Relaxed surfaces of ZrSb2 (I4/mcm)

Miller indices refer to the conventional cell with roughly a = 6.8 Å, c = 6.1 Å. A slab's termination, or an adsorbate's site, needn't be the most stable one. Unless it was free, the lattice is the bulk crystal's, which may come from another functional.

A (112) slab (16 Sb and 8 Zr atoms), relaxed in r2SCAN:
24
Lattice="5.7635 0 0 0 9.6661 0 0 0 24.4489" pbc="T T F"
Sb 1.223 2.417 7.658
Sb 5.207 5.806 7.977
Sb 5.207 8.693 7.977
Zr 2.409 4.959 8.36
Zr 2.409 9.54 8.36
Sb 4.174 2.417 8.814
Sb 2.586 7.25 10.18
Zr 4.338 0.019 10.857
Sb 1.446 0.988 10.949
Sb 1.446 3.845 10.949
Zr 4.338 4.814 10.857
Sb 0.183 7.25 11.709
Sb 4.317 2.417 12.74
Sb 3.055 5.821 13.5
Sb 3.055 8.678 13.5
Zr 0.163 4.852 13.592
Zr 0.163 9.647 13.592
Sb 1.914 2.417 14.268
Sb 0.327 7.25 15.635
Zr 2.091 0.126 16.089
Zr 2.091 4.707 16.089
Sb 5.057 0.973 16.472
Sb 5.057 3.86 16.472
Sb 3.278 7.25 16.791

A (112) slab with F added as an adsorbate (1 F, 32 Sb and 16 Zr atoms), relaxed in r2SCAN with the first 24 atoms held:
49
Lattice="5.7635 9.6661 0 -5.7635 9.6661 0 0 0 24.4489" pbc="T T F"
Sb 1.223 2.417 6.408
Sb 1.223 12.083 6.408
Sb -0.556 5.806 6.727
Sb -0.556 8.693 6.727
Sb -0.556 15.472 6.727
Sb -0.556 18.359 6.727
Zr 2.409 4.959 7.11
Zr -3.354 9.54 7.11
Zr 2.409 9.54 7.11
Zr 2.409 14.625 7.11
Sb -1.59 12.083 7.564
Sb 4.174 12.083 7.564
Sb -3.177 7.25 8.93
Sb 2.586 7.25 8.93
Zr -1.425 4.814 9.607
Zr -1.425 9.685 9.607
Zr 4.338 9.685 9.607
Zr -1.425 14.48 9.607
Sb 1.446 3.845 9.699
Sb -4.318 10.654 9.699
Sb 1.446 10.654 9.699
Sb 1.446 13.511 9.699
Sb 0.183 7.25 10.459
Sb 0.183 16.916 10.459
Sb -1.397 12.083 11.464
Sb 4.314 12.083 11.506
Sb -2.69 5.858 12.256
Sb 3.073 8.642 12.256
Zr 0.182 9.635 12.344
Zr 0.182 14.53 12.344
Zr 0.164 4.877 12.375
Sb 3.067 5.773 12.351
Sb -2.696 8.726 12.351
Zr -5.6 9.622 12.375
Sb -3.917 12.083 12.769
Sb 1.922 12.083 13.048
Sb 0.315 7.216 14.433
Sb 0.315 16.949 14.433
Zr 2.109 9.72 14.848
Zr 2.109 14.445 14.848
Zr 2.097 4.351 14.968
Zr -3.666 10.148 14.968
Sb -0.797 3.857 15.216
Sb -0.618 10.645 15.226
Sb 4.967 10.642 15.216
Sb -0.618 13.52 15.226
Sb 3.049 7.076 15.676
Sb -2.715 7.424 15.676
F -3.595 12.083 15.982

A (112) slab with F added as an adsorbate (1 F, 32 Sb and 16 Zr atoms), relaxed in r2SCAN with the first 24 atoms held:
49
Lattice="5.7635 9.6661 0 -5.7635 9.6661 0 0 0 24.4489" pbc="T T F"
Sb 1.223 2.417 6.408
Sb 1.223 12.083 6.408
Sb -0.556 5.806 6.727
Sb -0.556 8.693 6.727
Sb -0.556 15.472 6.727
Sb -0.556 18.359 6.727
Zr 2.409 4.959 7.11
Zr -3.354 9.54 7.11
Zr 2.409 9.54 7.11
Zr 2.409 14.625 7.11
Sb -1.59 12.083 7.564
Sb 4.174 12.083 7.564
Sb -3.177 7.25 8.93
Sb 2.586 7.25 8.93
Zr -1.425 4.814 9.607
Zr -1.425 9.685 9.607
Zr 4.338 9.685 9.607
Zr -1.425 14.48 9.607
Sb 1.446 3.845 9.699
Sb -4.318 10.654 9.699
Sb 1.446 10.654 9.699
Sb 1.446 13.511 9.699
Sb 0.183 7.25 10.459
Sb 0.183 16.916 10.459
Sb -1.47 12.047 11.506
Sb 4.32 12.083 11.505
Zr 0.141 4.885 12.344
Sb -2.718 5.823 12.251
Sb 3.045 5.828 12.255
Sb -2.718 8.679 12.254
Sb 3.065 8.682 12.264
Zr -5.605 9.63 12.325
Zr 0.208 9.616 12.347
Zr 0.155 14.527 12.333
Sb -3.918 12.065 13.013
Sb 1.913 12.071 13.043
Sb 0.307 7.264 14.443
Sb 0.285 16.89 14.374
Sb -1.141 10.804 14.699
Zr 2.061 4.742 14.833
Zr 2.09 14.383 14.832
Zr -3.871 9.76 14.868
Zr 2.05 9.839 15.055
Sb -0.734 3.881 15.227
Sb 4.931 10.656 15.161
Sb -0.74 13.578 15.218
Sb 3.279 7.242 15.561
Sb -2.534 7.28 15.572
F 1.41 10.381 16.774

A (112) slab (32 Sb and 16 Zr atoms), relaxed in r2SCAN with the first 24 atoms held:
48
Lattice="5.7635 9.6661 0 -5.7635 9.6661 0 0 0 24.4489" pbc="T T F"
Sb 1.223 2.417 6.408
Sb 1.223 12.083 6.408
Sb -0.556 5.806 6.727
Sb -0.556 8.693 6.727
Sb -0.556 15.472 6.727
Sb -0.556 18.359 6.727
Zr 2.409 4.959 7.11
Zr -3.354 9.54 7.11
Zr 2.409 9.54 7.11
Zr 2.409 14.625 7.11
Sb -1.59 12.083 7.564
Sb 4.174 12.083 7.564
Sb -3.177 7.25 8.93
Sb 2.586 7.25 8.93
Zr -1.425 4.814 9.607
Zr -1.425 9.685 9.607
Zr 4.338 9.685 9.607
Zr -1.425 14.48 9.607
Sb 1.446 3.845 9.699
Sb -4.318 10.654 9.699
Sb 1.446 10.654 9.699
Sb 1.446 13.511 9.699
Sb 0.183 7.25 10.459
Sb 0.183 16.916 10.459
Sb -1.439 2.417 11.495
Sb -1.446 12.083 11.49
Sb -2.707 5.821 12.247
Sb 3.056 8.678 12.247
Zr 0.163 4.857 12.346
Sb 3.058 5.819 12.251
Sb -2.706 8.68 12.251
Zr -5.6 9.642 12.346
Zr 0.165 9.644 12.344
Zr 0.165 14.521 12.344
Sb -3.851 12.083 13.017
Sb 1.916 12.083 13.018
Sb 0.33 7.249 14.4
Sb 0.33 16.916 14.4
Zr 2.088 4.703 14.843
Zr -3.675 9.797 14.843
Zr 2.092 9.796 14.842
Zr 2.092 14.369 14.842
Sb -0.709 3.858 15.222
Sb -0.709 10.642 15.216
Sb 5.054 10.642 15.222
Sb -0.709 13.524 15.216
Sb 3.233 7.248 15.582
Sb -2.531 7.251 15.582
